Relaxed structures: GaP/GaAs0.1875P0.4375Sb0.375 on AlAs0.4375P0.5625(001)

Each layer is strained to the substrate's lattice, and an alloy is one quasirandom cell.

Bulk GaAs0.1875P0.4375Sb0.375, strained in its (001) plane (3 As, 16 Ga, 7 P and 6 Sb atoms), relaxed in r2SCAN+rVV10:
32
Lattice="7.8517 0 0 0 7.8517 0 0 0 11.7431" pbc="T T T"
Ga 7.818 0.146 0.764
Ga 7.826 3.797 0.863
Ga 3.945 7.848 0.933
Ga 3.932 3.909 1.023
As 1.906 0.037 2.27
As 5.938 0.041 2.285
P 1.907 3.877 2.278
P 5.93 3.878 2.282
Ga 1.805 5.832 3.617
Ga 6.016 5.838 3.573
Ga 5.902 2.007 3.714
Ga 1.952 2.01 3.752
P 3.964 1.998 5.067
P 7.821 1.98 5.077
Sb 3.94 5.879 5.095
P 7.804 5.861 5.066
Ga 7.748 3.919 6.438
Ga 7.779 7.847 6.377
Ga 4.015 0.178 6.53
Ga 4.067 3.771 6.591
As 5.947 0.046 7.983
Sb 1.922 0.07 8.013
Sb 1.933 3.871 8.011
P 5.956 3.868 7.977
Ga 5.912 5.828 9.301
Ga 6.022 2.013 9.474
Ga 1.999 5.891 9.537
Ga 1.776 1.981 9.721
Sb 7.816 5.871 11.048
Sb 3.954 1.981 11.068
P 7.767 2 11.087
Sb 4.011 5.853 11.075

A superlattice of the two layers (5 As, 48 Ga, 36 P and 7 Sb atoms), relaxed in r2SCAN:
96
Lattice="7.8517 0 0 0 7.8517 0 0 0 33.5964" pbc="T T T"
Ga 0.006 0.006 0.576
Ga 0.008 3.919 0.602
Ga 3.918 0.118 0.665
Ga 3.917 3.823 0.695
P 1.942 0.023 1.976
P 5.907 0.023 1.963
P 1.941 3.908 1.998
P 5.908 3.908 1.981
Ga 5.915 1.962 3.341
Ga 1.961 5.895 3.312
Ga 5.887 5.895 3.302
Ga 1.933 1.962 3.351
P 3.926 1.963 4.661
P 7.848 1.963 4.709
P 3.926 5.894 4.656
P 7.848 5.894 4.659
Ga 3.924 0.002 6.011
Ga 3.924 3.929 6.008
Ga 7.848 3.939 6.023
Ga 7.848 7.844 6.026
P 1.963 3.932 7.361
P 5.883 3.932 7.362
P 1.963 7.85 7.361
P 5.883 7.85 7.361
Ga 1.96 1.963 8.705
Ga 5.885 1.963 8.704
Ga 1.962 5.892 8.71
Ga 5.883 5.892 8.708
P 3.924 5.892 10.05
P 3.924 1.961 10.052
P 7.847 1.961 10.051
P 7.847 5.892 10.052
Ga 7.847 0 11.406
Ga 3.926 3.93 11.388
Ga 7.846 3.926 11.393
Ga 3.925 7.849 11.4
P 1.965 3.927 12.724
P 5.882 3.928 12.737
P 1.964 7.847 12.746
P 5.882 7.847 12.756
Ga 1.976 1.973 14.069
Ga 5.871 1.972 14.085
Ga 1.961 5.875 14.087
Ga 5.886 5.877 14.105
P 0.007 1.978 15.393
P 3.914 1.974 15.447
P 0.008 5.872 15.442
P 3.914 5.87 15.449
Ga 0.015 0.028 16.72
Ga 0.007 3.895 16.789
Ga 3.911 3.922 16.832
Ga 3.908 7.846 16.765
As 5.907 0.019 18.145
P 5.905 3.902 18.141
As 1.94 0.015 18.214
P 1.938 3.901 18.192
Ga 5.978 5.839 19.478
Ga 5.898 2.007 19.572
Ga 1.836 5.826 19.564
Ga 1.96 2.015 19.652
P 3.976 1.999 20.973
P 7.813 1.981 20.966
P 7.791 5.858 20.962
Sb 3.948 5.875 21.058
Ga 7.776 7.847 22.288
Ga 7.747 3.916 22.351
Ga 4.019 0.191 22.465
Ga 4.071 3.756 22.528
As 5.953 0.048 23.915
Sb 1.917 0.072 23.947
Sb 1.929 3.868 23.949
P 5.962 3.861 23.91
Ga 5.914 5.824 25.238
Ga 6.025 2.011 25.416
Ga 2.003 5.891 25.488
Ga 1.775 1.979 25.672
Sb 3.961 1.979 27.025
P 7.761 2 27.037
Sb 4.022 5.849 27.032
Sb 7.812 5.868 27.003
Ga 7.804 0.15 28.467
Ga 7.818 3.789 28.572
Ga 3.964 7.846 28.644
Ga 3.945 3.906 28.738
As 1.902 0.045 29.948
As 5.947 0.045 30.031
P 1.905 3.87 29.976
P 5.939 3.87 30.031
Ga 1.791 5.843 31.284
Ga 6.055 5.836 31.333
Ga 1.953 1.998 31.454
Ga 5.898 2.005 31.5
P 0.011 1.976 32.834
P 3.915 1.985 32.83
P 0.011 5.872 32.821
Sb 3.911 5.883 32.752
